Relaxed structures: P21/m Ir4Si5(001) on R-3m LaSb5O12(10-11)

4 cells of Ir4Si5(001) on 2 of LaSb5O12(10-11), with [1-10] along [01-1-1]; the film is strained by +0.9% and −0.6% in the plane and +0.0% along its normal. The learned potential PET-MAD placed the film on the substrate, for up to three pairs of terminations. DFT then relaxed up to 6 Å on each side of the interface, with the rest of the substrate held and the rest of the film rigid, and the same atoms of each slab alone.

The interface (32 Ir, 8 La, 96 O, 40 Sb and 40 Si atoms), relaxed in r2SCAN+rVV10:
216
Lattice="3.0515 6.1866 0 -10.7449 6.1866 0 0 0 50.4" pbc="T T F"
O -6.254 8.599 7.066
O -1.379 7.828 7.266
Sb -3.046 6.872 7.478
Sb -3.035 2.374 8.479
Sb -6.695 8.94 8.795
O -2.518 5.581 8.905
O -3.909 7.928 8.921
O -0.196 1.456 9.064
O -6.224 10.933 9.058
O -8.441 9.483 9.432
O -4.41 3.24 9.625
O 0.075 6.935 9.579
O -6.793 7.066 9.585
O -0.033 4.337 9.71
O -6.663 4.441 9.797
Sb 0.634 2.589 10.358
Sb -8.074 5.66 10.436
Sb -1.201 5.703 10.454
La 2.271 5.796 10.467
Sb -3.052 8.855 10.466
La -4.621 5.775 10.621
O -9.282 7.056 11.033
O -2.442 7.106 11.15
O -4.794 8.334 11.299
O -2.466 4.495 11.364
O -0.917 2.006 11.508
O -6.276 10.752 11.582
O 1.427 3.594 11.929
O -5.371 3.603 12.035
O -6.829 5.94 11.993
O 0.019 5.94 11.999
Sb -2.308 2.884 12.559
Sb -6.154 9.082 12.576
O -4.504 5.778 13.145
O 2.394 5.778 13.145
Sb -6.168 4.743 13.425
Sb 0.731 4.743 13.425
O -0.933 3.709 13.705
O -4.78 9.896 13.705
Sb -10.039 6.626 14.307
Sb -3.141 6.626 14.307
O -5.478 3.558 14.846
O 1.42 3.558 14.846
O -6.926 5.886 14.846
O -0.027 5.886 14.846
O -0.657 1.285 15.47
O -2.985 5.029 15.47
O -4.504 7.472 15.47
O -6.832 11.215 15.47
O -3.01 2.417 15.677
O -6.857 8.604 15.677
Sb -4.244 3.795 16.369
La -0.795 3.795 16.369
Sb -6.168 6.888 16.369
Sb 0.731 6.888 16.369
Sb -8.091 9.981 16.369
La -4.642 9.981 16.369
O -5.478 5.172 17.062
O 1.42 5.172 17.062
O -7.831 6.304 17.268
O -0.933 6.304 17.268
O -9.351 8.747 17.268
O -2.452 8.747 17.268
O -1.563 1.703 17.893
O -3.01 4.031 17.893
O -5.41 7.89 17.893
O -6.857 10.218 17.893
Sb -9.195 7.151 18.431
Sb -2.296 7.151 18.431
O -0.657 3.88 19.034
O -4.504 10.067 19.034
Sb -2.321 2.846 19.313
Sb -6.168 9.033 19.313
O -7.831 7.998 19.593
O -0.933 7.998 19.593
Sb -6.192 4.728 20.196
Sb 0.706 4.728 20.196
O -1.631 1.661 20.734
O -3.079 3.989 20.734
O -5.478 7.847 20.734
O -6.926 10.175 20.734
O 0.862 3.131 21.359
O -7.555 5.574 21.359
O -0.657 5.574 21.359
O -2.985 9.318 21.359
O -9.909 6.707 21.565
O -3.01 6.707 21.565
Sb -0.398 1.897 22.258
Sb -2.321 4.991 22.258
La -7.693 8.084 22.258
Sb -4.244 8.084 22.258
La -0.795 8.084 22.258
Sb -6.168 11.177 22.258
O -1.631 3.275 22.95
O -5.478 9.461 22.95
O -3.985 4.407 23.157
O -5.504 6.85 23.157
O 1.395 6.85 23.157
O -7.831 10.594 23.157
O 0.836 2.134 23.781
O -8.461 5.992 23.781
O -1.563 5.992 23.781
O -3.01 8.321 23.781
Sb -5.348 5.253 24.32
Sb 1.55 5.253 24.32
O -7.555 8.17 24.922
O -0.657 8.17 24.922
Sb -9.219 7.135 25.202
Sb -2.321 7.135 25.202
O -4.004 6.1 25.496
O 2.903 6.087 25.501
Sb -2.425 2.786 26.162
Sb -6.27 8.966 26.167
O 0.787 2.103 26.605
O -8.511 5.975 26.62
O -1.604 5.961 26.588
O -3.051 8.3 26.595
O -3.816 3.626 27.323
O 0.764 7.353 27.325
O -7.658 9.785 27.335
O -6.154 7.367 27.35
O -6.083 4.818 27.727
O 0.825 4.789 27.687
La 2.973 6.13 28.058
La -3.922 6.15 28.053
Sb -0.5 6.125 28.243
Sb 1.429 3.008 28.261
Sb -7.414 6.154 28.285
Sb -2.411 9.219 28.253
O -1.891 4.872 28.804
O -4.152 8.533 28.813
O -0.302 2.312 28.852
O -8.696 7.473 28.93
O -1.734 7.498 28.852
O -5.748 11.088 28.866
Sb -1.902 3.101 29.75
Sb -5.727 9.314 29.778
O -4.697 3.888 29.932
O 0.626 6.425 29.907
O -6.289 6.465 29.931
O -8.527 10.105 29.88
O -0.543 4.005 30.776
O -4.302 10.139 30.785
Sb -3.002 6.708 31.401
Si -8.349 9.918 31.537
Si -4.583 3.73 31.607
Si 0.561 6.591 31.581
Si -6.407 6.7 31.592
Si -0.782 3.743 32.37
Si -9.812 6.795 32.414
Si -4.646 10.041 32.383
Ir -1.039 7.924 32.956
Ir -7.877 8.009 32.954
Ir -1.087 1.545 33.083
Ir -2.9 4.518 33.118
Ir -4.884 7.806 33.123
Ir -6.743 10.764 33.085
Ir 1.133 4.875 33.174
Ir -5.825 5.053 33.196
Si -2.945 6.732 33.976
Si 0.834 2.659 34.145
Si -7.984 5.81 34.133
Si -0.863 5.61 34.151
Si -3.04 9.113 34.159
Si -2.662 2.637 34.855
Si -6.499 8.86 34.885
Si 2.393 5.779 35.002
Si -4.681 5.715 35.22
Ir -1.538 7.623 35.785
Ir -8.421 7.676 35.822
Ir -0.622 1.809 35.867
Ir -6.523 4.57 35.933
Ir 0.435 4.562 35.917
Ir -2.534 4.859 35.873
Ir -4.449 7.986 35.891
Ir -6.342 11.07 35.874
Si -4.436 3.629 36.79
Si -6.413 6.842 36.797
Si 0.538 6.793 36.759
Si -8.244 9.876 36.75
Si -1.043 3.647 37.566
Si -9.865 6.741 37.566
Si -2.966 6.741 37.566
Si -4.89 9.834 37.566
Ir -1.162 1.423 38.629
Ir -3.086 4.516 38.629
Ir -5.009 7.61 38.629
Ir -6.932 10.703 38.629
Ir -5.997 4.852 38.67
Ir 0.902 4.852 38.67
Ir -7.92 7.945 38.67
Ir -1.022 7.945 38.67
Si 0.758 2.619 39.239
Si -8.063 5.713 39.239
Si -1.165 5.713 39.239
Si -3.088 8.806 39.239
Si -2.484 2.747 40.251
Si -4.408 5.84 40.251
Si 2.491 5.84 40.251
Si -6.331 8.934 40.251
Si -6.675 4.432 41.005
Si 0.224 4.432 41.005
Si -8.598 7.526 41.005
Si -1.7 7.526 41.005
Ir -0.101 2.084 41.353
Ir -8.922 5.178 41.353
Ir -2.024 5.178 41.353
Ir -3.948 8.271 41.353
Ir -3.17 2.322 42.418
Ir -5.093 5.415 42.418
Ir 1.805 5.415 42.418
Ir -7.016 8.509 42.418
Si -5.332 3.123 42.762
Si -7.256 6.217 42.762
Si -0.357 6.217 42.762
Si -9.179 9.31 42.762

The strained slab of P21/m Ir4Si5(001) alone (32 Ir and 40 Si atoms), relaxed in r2SCAN+rVV10:
72
Lattice="3.0515 6.1866 0 -10.7449 6.1866 0 0 0 25.6" pbc="T T F"
Si -4.694 3.494 7.292
Si -6.619 6.587 7.295
Si 0.28 6.587 7.294
Si -8.54 9.681 7.292
Si -1.127 3.566 8.083
Si -9.949 6.659 8.083
Si -3.051 6.659 8.083
Si -4.974 9.752 8.083
Ir -6.089 4.763 8.69
Ir 0.809 4.763 8.69
Ir -8.013 7.858 8.69
Ir -1.115 7.858 8.69
Ir -1.217 1.365 8.752
Ir -3.14 4.458 8.751
Ir -5.064 7.551 8.752
Ir -6.987 10.645 8.751
Si 0.671 2.549 9.788
Si -8.15 5.642 9.788
Si -1.252 5.642 9.788
Si -3.176 8.735 9.788
Si -2.801 2.548 10.56
Si -4.724 5.641 10.56
Si 2.174 5.641 10.56
Si -6.648 8.734 10.56
Ir -0.762 1.674 11.489
Ir -6.645 4.455 11.468
Ir 0.253 4.455 11.468
Ir -2.685 4.768 11.489
Ir -8.568 7.548 11.468
Ir -1.67 7.548 11.468
Ir -4.608 7.861 11.489
Ir -6.532 10.954 11.489
Si -4.599 3.576 12.373
Si -6.522 6.669 12.373
Si 0.376 6.669 12.373
Si -8.446 9.763 12.373
Si -1.197 3.531 13.164
Si -10.019 6.624 13.164
Si -3.12 6.624 13.164
Si -5.044 9.717 13.164
Ir -1.316 1.306 14.226
Ir -3.239 4.4 14.226
Ir -5.163 7.493 14.226
Ir -7.086 10.586 14.226
Ir -6.15 4.735 14.267
Ir 0.748 4.735 14.267
Ir -8.074 7.828 14.267
Ir -1.175 7.828 14.267
Si 0.604 2.502 14.836
Si -8.217 5.596 14.836
Si -1.319 5.596 14.836
Si -3.242 8.689 14.836
Si -2.638 2.63 15.849
Si -4.561 5.723 15.849
Si 2.337 5.723 15.849
Si -6.485 8.817 15.849
Si -6.829 4.315 16.603
Si 0.07 4.315 16.603
Si -8.752 7.409 16.603
Si -1.854 7.409 16.603
Ir -0.255 1.968 16.951
Ir -2.178 5.061 16.951
Ir -4.101 8.154 16.951
Ir -6.025 11.247 16.951
Ir -3.324 2.205 18.015
Ir -5.247 5.298 18.015
Ir 1.651 5.298 18.015
Ir -7.17 8.392 18.015
Si 1.412 3.006 18.36
Si -7.409 6.1 18.36
Si -0.511 6.1 18.36
Si -2.434 9.193 18.36

The interface (32 Ir, 8 La, 96 O, 40 Sb and 40 Si atoms), relaxed in r2SCAN+rVV10:
216
Lattice="3.0515 6.1866 0 -10.7449 6.1866 0 0 0 50.4" pbc="T T F"
O -6.254 8.599 6.875
O -1.379 7.828 7.075
Sb -3.046 6.872 7.287
Sb -3.035 2.374 8.289
Sb -6.695 8.94 8.605
O -2.518 5.581 8.715
O -3.909 7.928 8.731
O -0.196 1.456 8.873
O -6.224 10.933 8.867
O -8.441 9.483 9.242
O -4.41 3.24 9.434
O 0.075 6.935 9.388
O -6.793 7.066 9.395
O -0.033 4.337 9.52
O -6.663 4.441 9.606
Sb 0.634 2.589 10.167
Sb -8.074 5.66 10.246
Sb -1.201 5.703 10.263
La 2.271 5.796 10.277
Sb -3.052 8.855 10.275
La -4.621 5.775 10.43
O -9.282 7.056 10.842
O -2.442 7.106 10.96
O -4.794 8.334 11.108
O -2.466 4.495 11.174
O -0.917 2.006 11.317
O -6.276 10.752 11.392
O 1.427 3.594 11.739
O -5.371 3.603 11.845
O -6.829 5.94 11.802
O 0.019 5.94 11.809
Sb -2.308 2.884 12.368
Sb -6.154 9.082 12.385
O -4.504 5.778 12.955
O 2.394 5.778 12.955
Sb -6.168 4.743 13.234
Sb 0.731 4.743 13.234
O -0.933 3.709 13.514
O -4.78 9.896 13.514
Sb -10.039 6.626 14.117
Sb -3.141 6.626 14.117
O -5.478 3.558 14.655
O 1.42 3.558 14.655
O -6.926 5.886 14.655
O -0.027 5.886 14.655
O -0.657 1.285 15.28
O -2.985 5.029 15.28
O -4.504 7.472 15.28
O -6.832 11.215 15.28
O -3.01 2.417 15.486
O -6.857 8.604 15.486
Sb -4.244 3.795 16.179
La -0.795 3.795 16.179
Sb -6.168 6.888 16.179
Sb 0.731 6.888 16.179
Sb -8.091 9.981 16.179
La -4.642 9.981 16.179
O -5.478 5.172 16.871
O 1.42 5.172 16.871
O -7.831 6.304 17.078
O -0.933 6.304 17.078
O -9.351 8.747 17.078
O -2.452 8.747 17.078
O -1.563 1.703 17.702
O -3.01 4.031 17.702
O -5.41 7.89 17.702
O -6.857 10.218 17.702
Sb -9.195 7.151 18.241
Sb -2.296 7.151 18.241
O -0.657 3.88 18.843
O -4.504 10.067 18.843
Sb -2.321 2.846 19.123
Sb -6.168 9.033 19.123
O -7.831 7.998 19.403
O -0.933 7.998 19.403
Sb -6.192 4.728 20.005
Sb 0.706 4.728 20.005
O -1.631 1.661 20.544
O -3.079 3.989 20.544
O -5.478 7.847 20.544
O -6.926 10.175 20.544
O 0.862 3.131 21.168
O -7.555 5.574 21.168
O -0.657 5.574 21.168
O -2.985 9.318 21.168
O -9.909 6.707 21.375
O -3.01 6.707 21.375
Sb -0.398 1.897 22.067
Sb -2.321 4.991 22.067
La -7.693 8.084 22.067
Sb -4.244 8.084 22.067
La -0.795 8.084 22.067
Sb -6.168 11.177 22.067
O -1.631 3.275 22.76
O -5.478 9.461 22.76
O -3.985 4.407 22.966
O -5.504 6.85 22.966
O 1.395 6.85 22.966
O -7.831 10.594 22.966
O 0.836 2.134 23.591
O -8.461 5.992 23.591
O -1.563 5.992 23.591
O -3.01 8.321 23.591
Sb -5.348 5.253 24.129
Sb 1.55 5.253 24.129
O -7.555 8.17 24.731
O -0.657 8.17 24.731
Sb -9.219 7.135 25.011
Sb -2.321 7.135 25.011
O -3.986 6.093 25.302
O 2.885 6.151 25.277
Sb -2.421 2.869 25.926
Sb -6.212 9.035 25.856
O 0.827 2.14 26.392
O -8.557 5.921 26.426
O -3.1 8.317 26.409
O -1.669 6.033 26.565
O -7.647 9.943 26.821
O 0.765 7.393 26.928
O -3.807 3.661 27.119
O -6.149 7.465 27.099
O -6.13 4.862 27.33
O 0.838 4.878 27.532
La -3.9 6.226 27.83
La 2.905 6.263 27.923
Sb -7.403 6.214 27.979
Sb -9.168 9.308 27.956
Sb -2.474 9.314 28.017
Sb -0.407 6.331 28.159
O -0.27 2.531 28.552
O -8.655 7.55 28.659
O -4.296 8.742 28.694
O -1.825 7.634 28.77
O -8.67 5.062 28.968
O -1.661 5.055 29.053
O -7.926 10.066 29.337
O -4.57 4.271 29.479
O 0.934 6.821 29.456
O -6.21 6.49 29.556
Sb -5.95 9.528 29.787
Sb -1.509 3.252 29.878
O 0.269 3.605 30.792
Sb -5.417 5.308 30.915
O -3.715 10.05 30.911
Si 0.127 3.092 32.316
Si -3.848 9.119 32.291
Si -2.052 5.966 32.443
Si -9.281 5.794 32.519
Ir -2.196 3.601 32.729
Ir -4.227 6.801 32.686
Ir -6.146 9.609 32.726
Ir -0.524 0.83 32.77
Ir -7.432 6.86 33.743
Ir -5.373 3.965 33.85
Ir -0.385 7.005 33.816
Ir 1.604 3.956 33.93
Si -7.687 4.55 34.166
Si -0.692 4.653 34.191
Si -9.566 7.786 34.172
Si -2.633 7.788 34.179
Si -2.95 3.25 34.919
Si -4.849 6.375 34.923
Si 1.991 6.366 34.945
Si -6.831 9.384 34.945
Si -8.136 6.454 35.922
Si -1.227 6.498 35.938
Si 0.7 3.396 35.985
Si -3.137 9.586 35.955
Ir 0.553 1.162 36.514
Ir -1.364 4.266 36.518
Ir -4.272 4.588 36.547
Ir -3.285 7.361 36.53
Ir -6.211 7.645 36.535
Ir -5.22 10.406 36.518
Ir -2.359 1.496 36.554
Ir -8.115 10.778 36.567
Si -6.329 5.441 37.636
Si 0.569 5.441 37.636
Si -8.253 8.535 37.636
Si -1.355 8.535 37.636
Si -1.027 2.322 38.409
Si -2.95 5.415 38.409
Si -4.874 8.509 38.409
Si -6.797 11.602 38.409
Ir -4.864 4.221 39.287
Ir 2.034 4.221 39.287
Ir -7.808 4.537 39.313
Ir -0.91 4.537 39.313
Ir -6.787 7.314 39.287
Ir 0.111 7.314 39.287
Ir -9.732 7.63 39.313
Ir -2.833 7.63 39.313
Si -2.824 3.347 40.22
Si -4.747 6.44 40.22
Si 2.151 6.44 40.22
Si -6.671 9.533 40.22
Si 0.593 3.322 41.009
Si -8.229 6.415 41.009
Si -1.33 6.415 41.009
Si -3.254 9.508 41.009
Ir -2.443 1.434 42.02
Ir -4.366 4.527 42.02
Ir -6.29 7.621 42.02
Ir -8.213 10.714 42.02
Ir 0.487 1.109 42.092
Ir -1.436 4.202 42.092
Ir -3.36 7.295 42.092
Ir -5.283 10.389 42.092
Si -6.398 5.41 42.667
Si 0.5 5.41 42.667
Si -8.321 8.503 42.667
Si -1.423 8.503 42.667
Si -0.929 2.373 43.547
Si -2.852 5.467 43.547
Si -4.776 8.56 43.547
Si -6.699 11.653 43.547

The strained slab of P21/m Ir4Si5(001) alone (32 Ir and 40 Si atoms), relaxed in r2SCAN+rVV10:
72
Lattice="3.0515 6.1866 0 -10.7449 6.1866 0 0 0 25.6" pbc="T T F"
Si -8.772 6.089 7.156
Si -1.872 6.09 7.156
Si -0.241 2.816 7.339
Si -4.087 9.003 7.339
Ir -0.239 0.48 7.61
Ir -2.331 3.849 7.6
Ir -4.084 6.666 7.61
Ir -6.177 10.034 7.6
Ir -5.375 3.904 8.642
Ir 1.523 3.903 8.642
Ir -7.214 7.054 8.702
Ir -0.314 7.054 8.703
Si -7.585 4.712 9.021
Si -0.687 4.712 9.021
Si -9.483 7.758 9.026
Si -2.584 7.758 9.026
Si -2.952 3.296 9.764
Si -4.864 6.371 9.773
Si 2.034 6.371 9.774
Si -6.798 9.482 9.763
Si 0.727 3.427 10.78
Si -8.094 6.52 10.803
Si -1.195 6.52 10.803
Si -3.12 9.614 10.78
Ir 0.584 1.196 11.35
Ir -1.339 4.289 11.347
Ir -3.263 7.383 11.35
Ir -5.185 10.476 11.347
Ir -2.329 1.53 11.383
Ir -4.254 4.616 11.386
Ir -6.176 7.717 11.383
Ir -8.1 10.803 11.386
Si -6.303 5.48 12.472
Si 0.595 5.48 12.472
Si -8.227 8.573 12.472
Si -1.328 8.573 12.472
Si -1.001 2.36 13.245
Si -2.924 5.454 13.245
Si -4.848 8.547 13.245
Si -6.771 11.64 13.245
Ir -4.838 4.259 14.123
Ir 2.061 4.259 14.123
Ir -7.782 4.575 14.149
Ir -0.884 4.575 14.149
Ir -6.761 7.352 14.123
Ir 0.137 7.352 14.123
Ir -9.706 7.668 14.149
Ir -2.807 7.668 14.149
Si -2.798 3.385 15.056
Si -4.721 6.478 15.056
Si 2.177 6.478 15.056
Si -6.644 9.571 15.056
Si 0.619 3.36 15.845
Si -8.202 6.453 15.845
Si -1.304 6.453 15.845
Si -3.227 9.546 15.845
Ir 0.513 1.147 16.928
Ir -2.417 1.472 16.856
Ir -1.41 4.24 16.928
Ir -4.34 4.566 16.856
Ir -3.333 7.333 16.928
Ir -6.263 7.659 16.856
Ir -5.257 10.427 16.928
Ir -8.187 10.752 16.856
Si -6.372 5.448 17.503
Si 0.526 5.448 17.503
Si -8.295 8.541 17.503
Si -1.397 8.541 17.503
Si -0.903 2.412 18.383
Si -2.826 5.505 18.383
Si -4.75 8.598 18.383
Si -6.673 11.691 18.383

The interface (32 Ir, 8 La, 96 O, 40 Sb and 40 Si atoms), relaxed in r2SCAN+rVV10:
216
Lattice="3.0515 6.1866 0 -10.7449 6.1866 0 0 0 50.4" pbc="T T F"
O -6.254 8.599 7.071
O -1.379 7.828 7.271
Sb -3.046 6.872 7.483
Sb -3.035 2.374 8.485
Sb -6.695 8.94 8.801
O -2.518 5.581 8.911
O -3.909 7.928 8.927
O -0.196 1.456 9.069
O -6.224 10.933 9.063
O -8.441 9.483 9.438
O -4.41 3.24 9.63
O 0.075 6.935 9.584
O -6.793 7.066 9.591
O -0.033 4.337 9.716
O -6.663 4.441 9.802
Sb 0.634 2.589 10.364
Sb -8.074 5.66 10.442
Sb -1.201 5.703 10.459
La 2.271 5.796 10.473
Sb -3.052 8.855 10.471
La -4.621 5.775 10.626
O -9.282 7.056 11.038
O -2.442 7.106 11.156
O -4.794 8.334 11.304
O -2.466 4.495 11.37
O -0.917 2.006 11.513
O -6.276 10.752 11.588
O 1.427 3.594 11.935
O -5.371 3.603 12.041
O -6.829 5.94 11.998
O 0.019 5.94 12.005
Sb -2.308 2.884 12.564
Sb -6.154 9.082 12.581
O -4.504 5.778 13.151
O 2.394 5.778 13.151
Sb -6.168 4.743 13.431
Sb 0.731 4.743 13.431
O -0.933 3.709 13.71
O -4.78 9.896 13.71
Sb -10.039 6.626 14.313
Sb -3.141 6.626 14.313
O -5.478 3.558 14.851
O 1.42 3.558 14.851
O -6.926 5.886 14.851
O -0.027 5.886 14.851
O -0.657 1.285 15.476
O -2.985 5.029 15.476
O -4.504 7.472 15.476
O -6.832 11.215 15.476
O -3.01 2.417 15.682
O -6.857 8.604 15.682
Sb -4.244 3.795 16.375
La -0.795 3.795 16.375
Sb -6.168 6.888 16.375
Sb 0.731 6.888 16.375
Sb -8.091 9.981 16.375
La -4.642 9.981 16.375
O -5.478 5.172 17.067
O 1.42 5.172 17.067
O -7.831 6.304 17.274
O -0.933 6.304 17.274
O -9.351 8.747 17.274
O -2.452 8.747 17.274
O -1.563 1.703 17.898
O -3.01 4.031 17.898
O -5.41 7.89 17.898
O -6.857 10.218 17.898
Sb -9.195 7.151 18.437
Sb -2.296 7.151 18.437
O -0.657 3.88 19.039
O -4.504 10.067 19.039
Sb -2.321 2.846 19.319
Sb -6.168 9.033 19.319
O -7.831 7.998 19.599
O -0.933 7.998 19.599
Sb -6.192 4.728 20.201
Sb 0.706 4.728 20.201
O -1.631 1.661 20.74
O -3.079 3.989 20.74
O -5.478 7.847 20.74
O -6.926 10.175 20.74
O 0.862 3.131 21.364
O -7.555 5.574 21.364
O -0.657 5.574 21.364
O -2.985 9.318 21.364
O -9.909 6.707 21.571
O -3.01 6.707 21.571
Sb -0.398 1.897 22.263
Sb -2.321 4.991 22.263
La -7.693 8.084 22.263
Sb -4.244 8.084 22.263
La -0.795 8.084 22.263
Sb -6.168 11.177 22.263
O -1.631 3.275 22.956
O -5.478 9.461 22.956
O -3.985 4.407 23.162
O -5.504 6.85 23.162
O 1.395 6.85 23.162
O -7.831 10.594 23.162
O 0.836 2.134 23.787
O -8.461 5.992 23.787
O -1.563 5.992 23.787
O -3.01 8.321 23.787
Sb -5.348 5.253 24.325
Sb 1.55 5.253 24.325
O -7.555 8.17 24.928
O -0.657 8.17 24.928
Sb -9.219 7.135 25.207
Sb -2.321 7.135 25.207
O -3.975 6.08 25.49
O 2.882 6.157 25.477
Sb -6.173 9.008 26.038
Sb -2.412 2.894 26.093
O 0.819 2.142 26.621
O -8.554 5.921 26.601
O -3.144 8.29 26.593
O -1.649 6.027 26.758
O -7.565 9.929 27.056
O -3.828 3.677 27.233
O 0.808 7.459 27.158
O -6.084 7.431 27.275
O -6.133 4.84 27.46
O 0.859 4.894 27.646
La -3.895 6.211 28.018
Sb -7.385 6.191 28.132
Sb -9.125 9.343 28.135
La -0.126 0.119 28.159
Sb -2.475 9.29 28.164
Sb -0.364 6.343 28.337
O -8.528 7.606 28.829
O -1.802 7.606 28.911
O -0.122 2.572 28.966
O -4.224 8.819 28.997
O -8.692 5.091 29.137
O -1.532 5.041 29.32
O -4.551 4.186 29.579
O -8.024 10.208 29.552
O -6.223 6.349 29.726
O 0.985 6.783 29.653
Sb -6.066 9.573 29.962
Sb -1.337 3.339 30.268
Sb -5.405 5.137 31.019
O 0.312 3.425 31.485
O -3.2 9.633 31.556
Ir -6.293 9.773 32.644
Ir -0.303 0.232 32.719
Ir -2.471 3.554 32.725
Si -8.701 5.986 32.743
Si -4.047 8.845 32.718
Si -0.149 2.637 32.846
Ir -4.18 6.4 32.778
Si -1.826 5.959 32.851
Si -6.606 7.313 33.447
Si 0.303 7.256 33.43
Si -8.392 10.424 33.706
Si -4.484 4.27 33.934
Si -1.32 4.117 34.645
Si -10.126 7.143 34.65
Si -5.175 10.313 34.587
Si -3.207 7.236 34.698
Ir 0.746 3.217 35.096
Ir -8.076 6.324 35.248
Ir -3.123 9.463 35.182
Ir -3.176 2.789 35.331
Ir 1.654 6.066 35.32
Ir -1.178 6.318 35.284
Ir -7.054 9.033 35.316
Ir -5.22 6.112 35.357
Si -3.137 5.119 36.341
Si -6.98 11.304 36.317
Si -1.13 2.045 36.367
Si -5.01 8.285 36.363
Si -6.52 5.184 37.147
Si -8.426 8.262 37.139
Si 0.389 5.176 37.153
Si -1.532 8.266 37.161
Ir 0.274 2.962 38.031
Ir -8.547 6.056 38.031
Ir -1.649 6.056 38.031
Ir -3.573 9.149 38.031
Ir -2.678 3.274 38.05
Ir -4.602 6.367 38.05
Ir 2.296 6.367 38.05
Ir -6.525 9.46 38.05
Si -4.719 4.147 38.943
Si -6.643 7.24 38.943
Si 0.256 7.24 38.943
Si -8.566 10.334 38.943
Si -1.205 4.191 39.74
Si -10.027 7.284 39.74
Si -3.129 7.284 39.74
Si -5.052 10.377 39.74
Ir -3.175 2.968 40.815
Ir 0.838 3.321 40.759
Ir -5.099 6.061 40.815
Ir 1.799 6.061 40.815
Ir -7.984 6.414 40.759
Ir -1.086 6.414 40.759
Ir -7.022 9.155 40.815
Ir -3.009 9.507 40.759
Si -1.114 2.104 41.363
Si -3.038 5.197 41.363
Si -4.961 8.29 41.363
Si -6.884 11.384 41.363
Si -6.612 5.119 42.507
Si 0.286 5.119 42.507
Si -8.535 8.212 42.507
Si -1.637 8.212 42.507
Si -0.528 0.32 43.229
Si -2.451 3.413 43.229
Si -4.375 6.506 43.229
Si -6.298 9.599 43.229
Ir -0.196 2.673 43.328
Ir -9.017 5.766 43.328
Ir -2.119 5.766 43.328
Ir -4.042 8.86 43.328

The strained slab of P21/m Ir4Si5(001) alone (32 Ir and 40 Si atoms), relaxed in r2SCAN+rVV10:
72
Lattice="3.0515 6.1866 0 -10.7449 6.1866 0 0 0 24" pbc="T T F"
Ir -0.254 0.259 6.699
Ir -2.376 3.645 6.71
Si -8.642 5.971 6.731
Si -1.744 5.971 6.731
Ir -4.101 6.446 6.699
Ir -6.223 9.832 6.71
Si -0.272 2.604 6.84
Si -4.119 8.791 6.84
Si -6.572 7.284 7.414
Si 0.326 7.284 7.413
Si -4.569 4.228 7.638
Si -8.416 10.415 7.638
Si -1.342 4.138 8.645
Si -10.118 7.154 8.644
Si -3.219 7.154 8.643
Si -5.189 10.324 8.645
Ir 0.723 3.224 9.095
Ir -3.124 9.41 9.096
Ir -8.06 6.341 9.226
Ir -1.162 6.341 9.226
Ir -3.235 2.864 9.306
Ir -5.211 6.034 9.296
Ir 1.687 6.034 9.296
Ir -7.082 9.051 9.306
Si -1.18 2.046 10.309
Si -3.142 5.117 10.298
Si -5.027 8.232 10.309
Si -6.989 11.303 10.298
Si -6.523 5.166 11.105
Si 0.376 5.166 11.105
Si -8.44 8.252 11.109
Si -1.542 8.252 11.109
Ir 0.261 2.948 11.99
Ir -2.691 3.259 12.01
Ir -8.561 6.041 11.99
Ir -1.662 6.041 11.99
Ir -4.615 6.352 12.01
Ir 2.283 6.352 12.01
Ir -3.586 9.134 11.99
Ir -6.538 9.446 12.01
Si -4.732 4.133 12.902
Si -6.656 7.226 12.902
Si 0.243 7.226 12.902
Si -8.579 10.319 12.902
Si -1.218 4.176 13.7
Si -10.04 7.269 13.7
Si -3.142 7.269 13.7
Si -5.065 10.363 13.7
Ir 0.824 3.306 14.719
Ir -7.997 6.399 14.719
Ir -1.099 6.399 14.719
Ir -3.022 9.493 14.719
Ir -3.189 2.954 14.774
Ir -5.112 6.047 14.774
Ir 1.786 6.047 14.774
Ir -7.035 9.14 14.774
Si -1.127 2.09 15.322
Si -3.051 5.183 15.322
Si -4.974 8.276 15.322
Si -6.898 11.369 15.322
Si -6.625 5.104 16.467
Si 0.273 5.104 16.467
Si -8.548 8.197 16.467
Si -1.65 8.197 16.467
Si -2.464 3.398 17.188
Si -4.388 6.492 17.188
Si 2.511 6.492 17.188
Si -6.311 9.585 17.188
Ir -0.209 2.658 17.287
Ir -9.03 5.752 17.287
Ir -2.132 5.752 17.287
Ir -4.055 8.845 17.287
